Relaxed structures from a DFT study of N on W's site in free-standing monolayer WSi2N4

They can include metastable forms and reference structures, such as a clean host or a free molecule. Learned potentials proposed many of the starting structures, and made any amorphous part.

A slab (N145Si72W35, charge +1), relaxed in r2SCAN+rVV10:
252
Lattice="17.354 0 0 -8.677 15.029 0 0 0 23" pbc="T T F"
N 15.919 0.82 8.049
N 1.477 0.853 7.964
N 10.124 5.845 8.049
N -2.897 8.347 8.049
N -0.005 8.343 8.049
N 1.436 10.849 8.048
N -1.454 10.853 8.049
N 5.757 13.343 8.012
N 8.67 13.376 8.049
N 4.351 0.838 8.051
N 7.238 0.837 8.053
N 10.13 0.834 8.056
N 13.029 0.831 8.074
N 0.004 3.329 8.069
N 2.902 3.349 8.051
N 5.792 3.344 8.053
N 8.682 3.341 8.051
N 11.573 3.336 8.05
N 14.468 3.324 8.067
N -1.446 5.834 8.055
N 1.446 5.838 8.058
N 4.343 5.85 8.053
N 7.234 5.848 8.051
N 13.016 5.839 8.05
N 2.889 8.346 8.052
N 5.787 8.356 8.056
N 8.675 8.355 8.05
N 11.564 8.353 8.05
N 4.328 10.847 8.051
N -4.348 10.86 8.055
N 7.233 10.868 8.074
N 10.112 10.868 8.067
N -5.792 13.368 8.069
N -2.898 13.363 8.058
N -0.005 13.358 8.052
N 2.881 13.354 8.051
Si 0.023 1.65 8.453
Si 2.914 1.682 8.527
Si 5.798 1.676 8.541
Si 8.685 1.672 8.541
Si 11.576 1.668 8.543
Si -1.447 4.168 8.544
Si 1.457 4.174 8.549
Si 4.35 4.183 8.541
Si 7.239 4.18 8.539
Si 10.128 4.175 8.537
Si 13.017 4.168 8.537
Si -2.894 6.676 8.536
Si -0.001 6.676 8.539
Si 2.894 6.679 8.541
Si 5.79 6.685 8.541
Si 8.68 6.684 8.537
Si 11.569 6.68 8.535
Si -4.343 9.185 8.536
Si -1.45 9.182 8.536
Si 1.441 9.18 8.538
Si 4.334 9.181 8.542
Si 7.232 9.192 8.543
Si 10.118 9.19 8.537
Si -5.791 11.692 8.543
Si -2.896 11.69 8.539
Si -0.006 11.687 8.538
Si 2.881 11.683 8.536
Si 5.769 11.687 8.538
Si -7.236 14.224 8.453
Si -4.334 14.204 8.549
Si -1.446 14.196 8.54
Si 1.441 14.192 8.542
Si 4.329 14.181 8.538
Si 14.478 1.656 8.563
Si 8.673 11.711 8.563
Si 7.197 14.175 8.558
N 0.137 1.548 10.232
N -7.268 14.374 10.232
N 14.532 1.627 10.307
N 2.918 1.685 10.27
N 5.794 1.675 10.278
N 8.683 1.674 10.277
N 11.583 1.669 10.28
N -1.422 4.154 10.28
N 1.456 4.167 10.286
N 4.348 4.18 10.278
N 7.24 4.18 10.276
N 10.132 4.175 10.274
N 13.026 4.162 10.274
N -2.89 6.675 10.272
N 0.002 6.676 10.274
N 2.895 6.677 10.277
N 5.791 6.683 10.277
N 8.682 6.687 10.274
N 11.572 6.681 10.272
N -4.341 9.188 10.272
N -1.449 9.183 10.272
N 1.44 9.179 10.274
N 4.334 9.178 10.278
N 7.237 9.197 10.279
N 10.117 9.201 10.273
N -5.791 11.721 10.28
N -2.894 11.692 10.274
N -0.008 11.687 10.274
N 2.874 11.679 10.273
N 5.753 11.671 10.281
N 8.675 11.772 10.306
N 7.079 14.106 10.256
N -4.34 14.207 10.286
N -1.447 14.198 10.277
N 1.438 14.193 10.278
N 4.307 14.176 10.281
N 0.629 0.363 10.935
W 2.899 0.012 11.545
W 5.793 0.007 11.529
W 8.676 0.003 11.527
W 11.559 0.001 11.528
W 1.46 2.504 11.545
W 4.351 2.512 11.527
W 7.24 2.511 11.528
W 10.133 2.506 11.526
W 13.047 2.487 11.525
W 0.011 5.013 11.526
W 2.902 5.013 11.529
W 5.795 5.015 11.528
W 8.686 5.015 11.525
W 11.578 5.008 11.522
W 14.464 5.002 11.519
W -4.337 7.515 11.52
W -1.446 7.513 11.523
W 1.446 7.512 11.526
W 4.34 7.513 11.527
W 7.237 7.523 11.526
W 10.126 7.523 11.522
W -2.893 10.02 11.523
W -0.005 10.016 11.525
W 2.882 10.012 11.527
W 5.78 10.01 11.528
W 11.564 10.025 11.519
W 8.677 10.056 11.525
W -4.33 12.532 11.526
W -1.449 12.526 11.526
W 1.435 12.519 11.527
W 4.306 12.505 11.53
W 7.163 12.555 11.532
W 5.778 14.955 11.532
W -1.381 2.513 11.562
W -7.191 12.576 11.561
N 2.892 1.67 12.784
N 5.792 1.676 12.78
N 8.684 1.674 12.777
N 11.583 1.672 12.774
N 14.517 1.65 12.767
N -0.032 1.817 12.794
N -1.442 4.183 12.771
N 1.46 4.178 12.779
N 4.347 4.178 12.78
N 7.241 4.181 12.778
N 10.133 4.177 12.774
N 13.027 4.165 12.77
N -2.892 6.675 12.769
N -0.001 6.678 12.775
N 2.895 6.679 12.778
N 5.792 6.684 12.777
N 8.684 6.687 12.774
N 11.573 6.682 12.771
N -4.342 9.188 12.769
N -1.45 9.182 12.774
N 1.44 9.179 12.778
N 4.334 9.178 12.777
N 7.239 9.196 12.774
N 10.121 9.199 12.77
N -5.775 11.689 12.77
N -2.894 11.689 12.775
N -0.008 11.686 12.778
N 2.873 11.678 12.783
N 5.754 11.67 12.778
N 8.688 11.747 12.767
N -7.119 14.093 12.794
N 7.089 14.112 12.787
N -4.329 14.205 12.779
N -1.445 14.197 12.778
N 1.438 14.193 12.777
N 4.307 14.177 12.778
Si -0.004 1.671 14.501
Si 2.89 1.669 14.53
Si 5.79 1.673 14.518
Si 8.682 1.672 14.514
Si 11.575 1.668 14.511
Si 14.476 1.658 14.513
Si -1.438 4.172 14.524
Si 1.446 4.174 14.526
Si 4.344 4.177 14.518
Si 7.237 4.179 14.516
Si 10.129 4.176 14.513
Si 13.02 4.17 14.509
Si -2.894 6.677 14.507
Si 0 6.679 14.514
Si 2.894 6.68 14.515
Si 5.789 6.683 14.514
Si 8.681 6.684 14.512
Si 11.57 6.68 14.509
Si -4.341 9.184 14.507
Si -1.45 9.182 14.512
Si 1.442 9.182 14.516
Si 4.336 9.183 14.515
Si 7.233 9.191 14.511
Si 10.121 9.191 14.509
Si -5.783 11.697 14.523
Si -2.893 11.689 14.514
Si -0.005 11.687 14.516
Si 2.883 11.684 14.521
Si 5.773 11.691 14.524
Si 8.673 11.708 14.513
Si -7.232 14.19 14.501
Si -4.339 14.195 14.526
Si -1.445 14.195 14.515
Si 1.443 14.193 14.515
Si 4.334 14.183 14.524
Si 7.213 14.184 14.49
N 1.443 0.833 14.984
N 4.341 0.838 15.003
N 7.235 0.837 15.001
N 10.128 0.835 14.997
N 13.022 0.832 14.989
N 15.914 0.824 14.995
N 0.003 3.348 15.028
N 2.897 3.341 15.003
N 5.79 3.343 15.002
N 8.683 3.342 15
N 11.575 3.339 14.997
N 14.468 3.332 14.989
N -1.448 5.844 14.995
N 1.447 5.846 14.999
N 4.342 5.847 15.001
N 7.236 5.849 15
N 10.126 5.846 14.997
N 13.016 5.841 14.992
N -2.897 8.347 14.992
N -0.005 8.347 15
N 2.89 8.348 15.001
N 5.787 8.354 14.997
N 8.679 8.355 14.997
N 11.567 8.352 14.992
N 1.438 10.849 15.005
N 4.33 10.849 15.005
N -4.34 10.853 14.995
N -1.451 10.851 15
N 7.231 10.862 14.989
N 10.12 10.863 14.989
N 5.766 13.348 15.036
N -5.776 13.358 15.028
N -2.891 13.359 14.999
N -0.003 13.358 15.001
N 2.883 13.354 15.005
N 8.67 13.37 14.995

A slab (N145Si72W35, charge +1), relaxed in r2SCAN+rVV10:
252
Lattice="17.354 0 0 -8.677 15.029 0 0 0 23" pbc="T T F"
N 4.332 0.842 8.031
N 7.231 0.837 8.024
N 10.125 0.836 8.027
N 13.018 0.833 8.038
N 15.905 0.829 8.038
N 2.887 3.343 8.032
N 5.784 3.343 8.024
N 8.678 3.341 8.024
N 11.57 3.34 8.026
N 14.463 3.335 8.042
N -0.007 3.369 7.981
N 4.338 5.845 8.027
N 7.231 5.846 8.024
N 10.123 5.846 8.025
N 13.015 5.845 8.027
N -1.452 5.857 8.021
N 1.445 5.85 8.029
N 2.89 8.348 8.026
N -2.897 8.357 8.022
N -0.003 8.354 8.02
N 5.784 8.351 8.026
N 8.675 8.352 8.024
N 11.566 8.353 8.027
N 4.332 10.848 8.022
N -4.344 10.865 8.02
N -1.449 10.857 8.02
N 1.442 10.852 8.02
N 7.233 10.863 8.041
N 10.118 10.862 8.037
N 5.763 13.349 7.992
N -2.899 13.363 8.019
N -0.002 13.359 8.02
N 2.884 13.356 8.023
N 1.425 0.85 8.075
N -5.821 13.386 8.106
N 8.67 13.375 8.071
Si -0.028 1.707 8.534
Si 2.886 1.68 8.525
Si 5.787 1.676 8.51
Si 8.68 1.672 8.512
Si 11.572 1.67 8.515
Si 14.467 1.663 8.53
Si -1.446 4.188 8.507
Si 1.436 4.181 8.511
Si 4.337 4.177 8.513
Si 7.232 4.177 8.511
Si 10.125 4.175 8.512
Si 13.017 4.173 8.515
Si -2.896 6.686 8.512
Si -0.003 6.686 8.508
Si 2.891 6.68 8.514
Si 5.784 6.679 8.512
Si 8.677 6.679 8.511
Si 11.569 6.679 8.512
Si -4.341 9.188 8.508
Si -1.447 9.187 8.508
Si 1.444 9.184 8.51
Si 4.335 9.182 8.513
Si 7.229 9.185 8.511
Si 10.119 9.183 8.513
Si -5.789 11.691 8.51
Si -2.89 11.692 8.506
Si 0 11.689 8.508
Si 2.886 11.686 8.507
Si 5.772 11.691 8.506
Si 8.673 11.699 8.525
Si -4.335 14.206 8.511
Si -1.444 14.196 8.506
Si 1.444 14.194 8.511
Si 4.331 14.187 8.507
Si 7.197 14.192 8.547
Si -7.273 14.232 8.557
N 5.796 1.674 10.248
N 8.684 1.673 10.249
N -0.048 1.845 10.226
N 7.235 4.176 10.248
N 10.126 4.174 10.249
N -2.896 6.687 10.249
N 0 6.692 10.246
N 5.786 6.676 10.249
N 8.679 6.68 10.249
N 11.57 6.678 10.249
N -4.334 9.182 10.247
N -1.444 9.186 10.246
N 1.444 9.183 10.247
N 7.231 9.18 10.248
N -5.755 11.663 10.25
N -2.879 11.683 10.245
N 0.002 11.687 10.246
N 2.882 11.679 10.245
N 7.109 14.098 10.245
N -4.28 14.191 10.246
N -1.426 14.193 10.245
N 1.447 14.192 10.248
N 14.498 1.63 10.272
N 2.882 1.663 10.26
N 11.581 1.672 10.252
N -1.449 4.214 10.251
N 1.448 4.179 10.256
N 4.34 4.169 10.25
N 13.019 4.171 10.251
N 2.894 6.676 10.251
N 4.336 9.177 10.25
N 10.116 9.181 10.251
N 5.761 11.669 10.25
N 8.7 11.714 10.271
N 4.316 14.179 10.252
N -7.196 14.155 10.368
W 5.829 0.005 11.5
W 8.69 0.001 11.5
W 11.565 0 11.5
W -1.384 2.547 11.5
W 1.409 2.494 11.5
W 4.345 2.501 11.5
W 7.24 2.51 11.5
W 10.131 2.506 11.5
W 13.04 2.495 11.5
W 0.003 5.034 11.5
W 2.895 5.006 11.5
W 5.788 5.007 11.5
W 8.68 5.009 11.5
W 11.573 5.006 11.5
W 14.453 5.021 11.5
W -4.339 7.514 11.5
W -1.445 7.52 11.5
W 1.447 7.516 11.5
W 4.338 7.508 11.5
W 7.23 7.511 11.5
W 10.125 7.509 11.5
W -5.775 9.999 11.5
W -2.883 10.014 11.5
W 0.002 10.018 11.5
W 2.887 10.013 11.5
W 5.782 10.003 11.5
W 8.666 10.021 11.5
W -7.169 12.44 11.5
W -4.302 12.516 11.5
W -1.434 12.521 11.5
W 1.445 12.52 11.5
W 4.315 12.505 11.5
W 7.164 12.555 11.5
N -7.748 14.983 11.5
W -5.674 14.995 11.5
W 5.779 14.974 11.5
N -7.196 14.156 12.632
N 14.498 1.63 12.728
N 2.882 1.663 12.739
N 11.581 1.672 12.747
N -1.449 4.214 12.749
N 1.448 4.18 12.743
N 4.34 4.169 12.749
N 13.019 4.171 12.749
N 2.894 6.676 12.749
N 4.336 9.176 12.749
N 10.116 9.181 12.749
N 5.761 11.669 12.75
N 8.7 11.714 12.729
N 4.316 14.179 12.748
N 5.796 1.674 12.752
N 8.684 1.673 12.75
N -0.048 1.845 12.774
N 7.235 4.176 12.751
N 10.126 4.174 12.75
N -2.896 6.687 12.751
N 0 6.692 12.754
N 5.786 6.676 12.751
N 8.679 6.68 12.751
N 11.57 6.678 12.751
N -4.334 9.182 12.753
N -1.444 9.186 12.754
N 1.444 9.183 12.753
N 7.231 9.18 12.752
N -5.755 11.663 12.75
N -2.879 11.683 12.754
N 0.002 11.687 12.754
N 2.882 11.679 12.755
N 7.109 14.098 12.755
N -4.28 14.191 12.753
N -1.426 14.193 12.755
N 1.447 14.192 12.752
Si -7.273 14.232 14.443
Si -0.028 1.707 14.466
Si 2.886 1.68 14.475
Si 5.787 1.676 14.489
Si 8.68 1.672 14.487
Si 11.572 1.67 14.484
Si 14.467 1.663 14.47
Si -1.446 4.188 14.493
Si 1.435 4.181 14.489
Si 4.337 4.177 14.487
Si 7.232 4.177 14.489
Si 10.125 4.175 14.488
Si 13.017 4.173 14.485
Si -2.896 6.686 14.488
Si -0.003 6.686 14.491
Si 2.891 6.68 14.485
Si 5.784 6.679 14.488
Si 8.677 6.679 14.488
Si 11.569 6.679 14.488
Si -4.341 9.188 14.492
Si -1.447 9.187 14.492
Si 1.444 9.184 14.49
Si 4.335 9.182 14.487
Si 7.229 9.186 14.489
Si 10.119 9.183 14.487
Si -5.789 11.691 14.49
Si -2.891 11.692 14.493
Si -0.001 11.689 14.492
Si 2.886 11.686 14.493
Si 5.772 11.691 14.493
Si 8.673 11.7 14.475
Si -4.335 14.206 14.488
Si -1.444 14.196 14.494
Si 1.444 14.194 14.489
Si 4.331 14.187 14.493
Si 7.197 14.192 14.453
N 1.425 0.85 14.925
N -5.821 13.386 14.893
N 8.67 13.375 14.928
N 4.331 0.842 14.968
N 7.23 0.837 14.976
N 10.125 0.836 14.972
N 13.017 0.833 14.961
N 15.905 0.829 14.963
N 2.887 3.342 14.967
N 5.784 3.343 14.975
N 8.678 3.341 14.975
N 11.57 3.34 14.973
N 14.463 3.335 14.958
N -0.007 3.369 15.019
N 4.338 5.845 14.973
N 7.231 5.846 14.975
N 10.123 5.846 14.975
N 13.015 5.845 14.973
N -1.452 5.857 14.979
N 1.445 5.85 14.971
N 2.89 8.348 14.974
N -2.897 8.357 14.977
N -0.003 8.354 14.98
N 5.784 8.351 14.974
N 8.675 8.352 14.975
N 11.566 8.353 14.973
N 4.332 10.848 14.978
N -4.345 10.865 14.979
N -1.449 10.857 14.98
N 1.442 10.852 14.98
N 7.233 10.863 14.959
N 10.118 10.862 14.963
N 5.763 13.349 15.008
N -2.899 13.363 14.981
N -0.002 13.359 14.98
N 2.884 13.356 14.977

A slab (N145Si72W35, charge +1), relaxed in HSE06:
252
Lattice="17.3367 0 0 -8.6683 15.014 0 0 0 23" pbc="T T F"
N 1.478 0.853 7.967
N 5.749 13.329 8.018
N 4.348 0.838 8.059
N 7.231 0.836 8.062
N 10.12 0.833 8.065
N 13.016 0.829 8.085
N 15.905 0.818 8.061
N 0.005 3.324 8.081
N 2.9 3.347 8.059
N 5.786 3.341 8.062
N 8.674 3.338 8.06
N 11.562 3.332 8.059
N 14.454 3.319 8.077
N -1.445 5.827 8.064
N 1.445 5.832 8.066
N 4.34 5.844 8.062
N 7.227 5.843 8.06
N 10.114 5.839 8.058
N 13.003 5.832 8.059
N -2.895 8.338 8.057
N -0.006 8.335 8.057
N 2.885 8.337 8.061
N 5.781 8.348 8.065
N 8.666 8.347 8.059
N 11.552 8.345 8.059
N -4.344 10.849 8.064
N -1.453 10.842 8.057
N 1.434 10.837 8.056
N 4.323 10.836 8.06
N 7.226 10.858 8.085
N 10.101 10.858 8.077
N -2.896 13.35 8.066
N -0.006 13.344 8.061
N 2.877 13.34 8.06
N -5.787 13.356 8.081
N 8.661 13.365 8.061
Si 0.026 1.647 8.461
Si 2.913 1.682 8.535
Si 7.232 4.176 8.549
Si 10.118 4.171 8.546
Si 13.005 4.163 8.547
Si -2.892 6.669 8.545
Si -0.001 6.669 8.547
Si 2.892 6.672 8.55
Si 8.671 6.677 8.546
Si 11.557 6.673 8.544
Si -4.339 9.175 8.545
Si -1.449 9.173 8.545
Si 1.439 9.171 8.547
Si 10.107 9.181 8.547
Si -2.893 11.679 8.548
Si -0.007 11.675 8.547
Si 2.877 11.67 8.545
Si 5.761 11.675 8.547
Si -7.229 14.213 8.461
Si -1.444 14.182 8.55
Si 4.323 14.166 8.547
Si 5.793 1.674 8.55
Si 8.676 1.67 8.55
Si 11.565 1.665 8.553
Si 14.465 1.653 8.575
Si -1.446 4.163 8.552
Si 1.456 4.17 8.559
Si 4.347 4.18 8.55
Si 5.785 6.679 8.55
Si 4.329 9.171 8.551
Si 7.225 9.183 8.553
Si -5.786 11.68 8.552
Si 8.664 11.7 8.575
Si -4.329 14.19 8.559
Si 1.439 14.178 8.551
Si 7.186 14.158 8.566
N 0.15 1.535 10.24
N -7.264 14.376 10.24
N 14.522 1.621 10.318
N 2.917 1.684 10.277
N 5.789 1.674 10.287
N 8.675 1.672 10.286
N 11.572 1.667 10.288
N -1.42 4.15 10.288
N 1.456 4.163 10.295
N 4.344 4.176 10.287
N 7.233 4.176 10.285
N 10.122 4.171 10.283
N 13.014 4.156 10.282
N -2.887 6.669 10.28
N 0.002 6.67 10.282
N 2.892 6.67 10.285
N 5.786 6.677 10.286
N 8.673 6.681 10.283
N 11.561 6.675 10.28
N -4.337 9.179 10.28
N -1.448 9.173 10.28
N 1.438 9.169 10.283
N 4.328 9.168 10.287
N 7.23 9.188 10.289
N 10.106 9.192 10.282
N -5.784 11.71 10.288
N -2.891 11.681 10.282
N -0.009 11.675 10.283
N 2.868 11.665 10.281
N 5.743 11.658 10.291
N 8.665 11.766 10.318
N 7.059 14.085 10.263
N -4.335 14.194 10.295
N -1.446 14.184 10.285
N 1.436 14.178 10.287
N 4.299 14.159 10.291
N 0.645 0.373 10.926
W 2.898 0.015 11.544
W 5.787 0.008 11.53
W 8.667 0.003 11.528
W 11.545 0 11.528
W 1.462 2.502 11.544
W 4.348 2.511 11.527
W 7.234 2.509 11.528
W 10.124 2.503 11.526
W 13.035 2.484 11.525
W -2.887 4.997 11.518
W 0.011 5.008 11.526
W 2.9 5.008 11.53
W 5.79 5.01 11.528
W 8.678 5.01 11.525
W 11.568 5.003 11.522
W -4.333 7.508 11.52
W -1.445 7.505 11.522
W 1.445 7.504 11.526
W 4.336 7.505 11.528
W 7.23 7.516 11.526
W 10.116 7.516 11.522
W -5.784 10.015 11.518
W -2.891 10.01 11.522
W -0.006 10.006 11.525
W 2.878 10.001 11.528
W 5.772 9.999 11.529
W 8.668 10.047 11.525
W -4.325 12.52 11.526
W -1.447 12.513 11.526
W 1.431 12.506 11.528
W 4.296 12.49 11.531
W 7.148 12.54 11.533
W 5.766 14.934 11.533
W -1.376 2.514 11.562
W -7.179 12.566 11.562
N 14.506 1.646 12.758
N 2.893 1.67 12.775
N 5.787 1.675 12.771
N 8.676 1.673 12.768
N 11.572 1.67 12.765
N -0.034 1.822 12.785
N -1.439 4.179 12.761
N 1.459 4.174 12.771
N 4.344 4.174 12.771
N 7.234 4.177 12.769
N 10.124 4.173 12.766
N 13.015 4.16 12.761
N -2.889 6.668 12.759
N 0 6.672 12.766
N 2.892 6.672 12.769
N 5.786 6.677 12.768
N 8.676 6.681 12.766
N 11.562 6.675 12.762
N -4.338 9.178 12.759
N -1.45 9.172 12.765
N 1.437 9.169 12.77
N 4.328 9.168 12.769
N 7.232 9.187 12.765
N 10.11 9.191 12.761
N -5.769 11.678 12.761
N -2.891 11.678 12.767
N -0.009 11.674 12.77
N 2.866 11.664 12.776
N 5.744 11.657 12.771
N 8.679 11.74 12.758
N -7.108 14.073 12.785
N 7.066 14.089 12.784
N -4.324 14.191 12.771
N -1.444 14.183 12.769
N 1.435 14.179 12.769
N 4.299 14.16 12.771
Si -0.005 1.671 14.491
Si 2.888 1.667 14.521
Si 5.784 1.672 14.51
Si 8.673 1.67 14.505
Si 11.564 1.666 14.502
Si 14.462 1.655 14.503
Si -1.436 4.168 14.515
Si 1.445 4.17 14.517
Si 4.34 4.173 14.509
Si 7.23 4.174 14.507
Si 10.119 4.171 14.503
Si 13.007 4.165 14.5
Si -2.891 6.67 14.497
Si -0.001 6.672 14.505
Si 2.891 6.673 14.506
Si 5.783 6.676 14.505
Si 8.672 6.677 14.503
Si 11.558 6.673 14.499
Si -4.337 9.175 14.497
Si -1.449 9.173 14.503
Si 1.44 9.172 14.507
Si 4.33 9.173 14.506
Si 7.225 9.181 14.502
Si 10.111 9.182 14.5
Si -5.777 11.686 14.515
Si -2.891 11.678 14.505
Si -0.006 11.675 14.507
Si 2.879 11.671 14.513
Si 5.765 11.678 14.517
Si 8.664 11.697 14.503
Si -7.224 14.175 14.491
Si -4.335 14.18 14.518
Si -1.444 14.181 14.506
Si 1.441 14.178 14.506
Si 4.328 14.167 14.517
Si 7.202 14.167 14.485
N 1.441 0.832 14.971
N 4.337 0.838 14.994
N 7.228 0.836 14.992
N 10.118 0.834 14.988
N 13.009 0.83 14.979
N 15.898 0.822 14.986
N 0.003 3.345 15.021
N 2.894 3.337 14.994
N 5.785 3.34 14.994
N 8.674 3.338 14.991
N 11.563 3.335 14.988
N 14.454 3.328 14.979
N -1.447 5.837 14.985
N 1.445 5.84 14.99
N 4.338 5.842 14.992
N 7.228 5.843 14.991
N 10.116 5.84 14.988
N 13.003 5.835 14.983
N -2.895 8.338 14.983
N -0.006 8.338 14.991
N 2.886 8.339 14.993
N 5.781 8.345 14.989
N 8.67 8.347 14.988
N 11.555 8.343 14.983
N -4.337 10.842 14.985
N -1.451 10.84 14.991
N 1.435 10.838 14.997
N 4.324 10.837 14.997
N 7.223 10.851 14.979
N 10.109 10.853 14.979
N -5.77 13.345 15.021
N -2.888 13.346 14.99
N -0.004 13.344 14.993
N 2.878 13.34 14.997
N 5.757 13.333 15.033
N 8.661 13.357 14.986

A slab (N145Si72W35, net moment 1 μB), relaxed in HSE06:
252
Lattice="17.3367 0 0 -8.6683 15.014 0 0 0 23" pbc="T T F"
N 1.474 0.851 7.966
N 8.672 3.337 8.049
N 11.561 3.332 8.047
N 7.226 5.842 8.049
N 10.113 5.839 8.047
N 13.002 5.833 8.047
N -2.895 8.338 8.047
N -0.007 8.334 8.048
N 2.884 8.336 8.049
N 8.666 8.346 8.048
N 11.553 8.343 8.047
N -1.454 10.841 8.048
N 1.433 10.837 8.044
N 4.322 10.835 8.044
N -0.008 13.343 8.049
N 2.876 13.339 8.044
N 5.752 13.33 8.008
N 4.344 0.837 8.053
N 7.228 0.835 8.052
N 10.117 0.832 8.051
N 13.012 0.829 8.063
N 15.902 0.82 8.05
N 0.003 3.323 8.077
N 2.897 3.344 8.052
N 5.784 3.339 8.052
N 14.452 3.323 8.059
N -1.445 5.827 8.055
N 1.444 5.83 8.057
N 4.337 5.842 8.052
N 5.779 8.345 8.052
N -4.345 10.849 8.055
N 7.224 10.854 8.064
N 10.104 10.854 8.06
N -2.898 13.349 8.057
N -5.79 13.355 8.077
N 8.661 13.361 8.051
Si 0.022 1.645 8.472
Si 2.907 1.678 8.542
Si 5.789 1.673 8.548
Si 8.674 1.669 8.545
Si 11.564 1.664 8.545
Si 4.343 4.177 8.547
Si 7.23 4.174 8.544
Si 10.117 4.17 8.541
Si 13.005 4.163 8.542
Si -2.892 6.668 8.541
Si -0.002 6.667 8.545
Si 2.89 6.671 8.546
Si 5.783 6.678 8.545
Si 8.67 6.677 8.541
Si 11.557 6.673 8.539
Si -4.339 9.175 8.541
Si -1.45 9.172 8.541
Si 1.438 9.17 8.542
Si 4.329 9.172 8.544
Si 7.223 9.183 8.546
Si 10.108 9.181 8.542
Si -2.895 11.678 8.545
Si -0.008 11.674 8.541
Si 2.878 11.671 8.538
Si 5.763 11.676 8.541
Si -7.233 14.211 8.473
Si -1.447 14.181 8.546
Si 1.439 14.177 8.544
Si 4.325 14.167 8.541
Si 14.46 1.655 8.565
Si -1.448 4.161 8.554
Si 1.453 4.167 8.56
Si -5.789 11.679 8.555
Si 8.663 11.695 8.565
Si -4.332 14.189 8.56
Si 7.189 14.16 8.572
N 0.145 1.529 10.245
N -7.272 14.375 10.245
N 14.503 1.641 10.297
N 2.912 1.681 10.277
N 5.786 1.673 10.281
N 8.673 1.671 10.278
N 11.567 1.666 10.277
N -1.424 4.147 10.285
N 1.454 4.165 10.291
N 4.342 4.175 10.281
N 7.231 4.175 10.278
N 10.12 4.172 10.275
N 13.013 4.16 10.274
N -2.887 6.669 10.274
N 0.001 6.669 10.277
N 2.891 6.67 10.278
N 5.784 6.676 10.278
N 8.673 6.679 10.275
N 11.56 6.674 10.273
N -4.337 9.179 10.274
N -1.449 9.173 10.274
N 1.438 9.17 10.275
N 4.328 9.169 10.277
N 7.226 9.185 10.278
N 10.109 9.189 10.274
N -5.789 11.707 10.286
N -2.892 11.68 10.277
N -0.008 11.675 10.275
N 2.87 11.666 10.271
N 5.748 11.659 10.276
N 8.672 11.74 10.298
N 7.088 14.101 10.263
N -4.335 14.191 10.291
N -1.447 14.183 10.278
N 1.436 14.178 10.277
N 4.302 14.162 10.276
N 0.647 0.374 10.934
W 2.895 0.006 11.547
W 5.785 0.006 11.524
W 8.668 0.002 11.519
W 11.548 -0.001 11.518
W 1.453 2.504 11.547
W 4.345 2.509 11.522
W 7.232 2.507 11.521
W 10.123 2.503 11.518
W 13.028 2.487 11.515
W -2.884 4.996 11.513
W 0.009 5.005 11.522
W 2.898 5.007 11.524
W 5.787 5.009 11.521
W 8.676 5.009 11.518
W 11.566 5.003 11.515
W -4.333 7.507 11.514
W -1.445 7.505 11.516
W 1.444 7.505 11.519
W 4.335 7.506 11.52
W 7.229 7.515 11.518
W 10.116 7.515 11.515
W -5.783 10.018 11.513
W -2.892 10.01 11.517
W -0.006 10.006 11.518
W 2.88 10.003 11.519
W 5.773 10.002 11.518
W 8.667 10.039 11.516
W -4.329 12.519 11.522
W -1.447 12.512 11.519
W 1.434 12.506 11.519
W 4.304 12.494 11.519
W 7.167 12.543 11.521
W 5.777 14.951 11.521
W -1.39 2.49 11.55
W -7.207 12.565 11.551
N 2.89 1.669 12.773
N 5.786 1.675 12.765
N 8.675 1.671 12.761
N 11.568 1.668 12.757
N 14.493 1.658 12.752
N -0.01 1.828 12.788
N -1.44 4.172 12.756
N 1.457 4.18 12.768
N 4.343 4.174 12.765
N 7.232 4.176 12.762
N 10.122 4.173 12.758
N 13.013 4.162 12.754
N -2.889 6.668 12.754
N 0 6.672 12.761
N 2.892 6.674 12.762
N 5.785 6.677 12.761
N 8.675 6.68 12.758
N 11.561 6.675 12.755
N -4.338 9.178 12.754
N -1.449 9.173 12.759
N 1.438 9.171 12.762
N 4.329 9.17 12.76
N 7.228 9.184 12.757
N 10.111 9.188 12.754
N -5.774 11.681 12.756
N -2.89 11.678 12.761
N -0.007 11.674 12.762
N 2.87 11.667 12.766
N 5.749 11.659 12.761
N 8.683 11.723 12.752
N -7.091 14.091 12.788
N 7.099 14.108 12.756
N -4.32 14.186 12.768
N -1.443 14.182 12.762
N 1.438 14.178 12.76
N 4.303 14.163 12.761
Si 0.003 1.677 14.476
Si 2.886 1.666 14.514
Si 5.783 1.671 14.5
Si 8.675 1.669 14.495
Si 11.566 1.666 14.49
Si 14.465 1.657 14.491
Si -1.433 4.166 14.504
Si 1.442 4.171 14.512
Si 4.338 4.173 14.5
Si 7.23 4.174 14.496
Si 10.12 4.171 14.493
Si 13.01 4.165 14.489
Si -2.89 6.67 14.489
Si 0 6.672 14.496
Si 2.891 6.675 14.497
Si 5.783 6.678 14.495
Si 8.672 6.678 14.493
Si 11.559 6.674 14.49
Si -4.337 9.176 14.489
Si -1.448 9.173 14.494
Si 1.442 9.174 14.497
Si 4.333 9.177 14.495
Si 7.226 9.184 14.491
Si 10.112 9.184 14.49
Si -5.777 11.69 14.505
Si -2.89 11.678 14.496
Si -0.003 11.676 14.497
Si 2.884 11.674 14.501
Si 5.771 11.683 14.499
Si 8.667 11.698 14.491
Si -7.215 14.178 14.476
Si -4.336 14.178 14.512
Si -1.442 14.181 14.497
Si 1.445 14.178 14.495
Si 4.335 14.17 14.498
Si 7.214 14.174 14.454
N 1.446 0.835 14.983
N 4.339 0.837 14.993
N 7.229 0.836 14.988
N 10.119 0.834 14.984
N 13.01 0.832 14.975
N 15.901 0.827 14.976
N 2.895 3.339 14.993
N 5.785 3.34 14.99
N 8.674 3.338 14.987
N 11.563 3.335 14.983
N 14.453 3.331 14.979
N 0.005 3.352 15.034
N -1.446 5.839 14.982
N 1.447 5.844 14.989
N 4.338 5.843 14.988
N 7.228 5.843 14.987
N 10.116 5.84 14.984
N 13.003 5.836 14.98
N -2.893 8.339 14.981
N -0.004 8.34 14.987
N 2.888 8.342 14.988
N 5.782 8.346 14.984
N 8.67 8.347 14.983
N 11.555 8.343 14.98
N -4.335 10.842 14.982
N -1.448 10.841 14.987
N 1.438 10.84 14.992
N 4.328 10.84 14.992
N 7.225 10.851 14.975
N 10.111 10.852 14.979
N -5.764 13.342 15.033
N -2.884 13.345 14.989
N 0 13.344 14.988
N 2.883 13.342 14.992
N 5.766 13.339 15.015
N 8.666 13.358 14.976
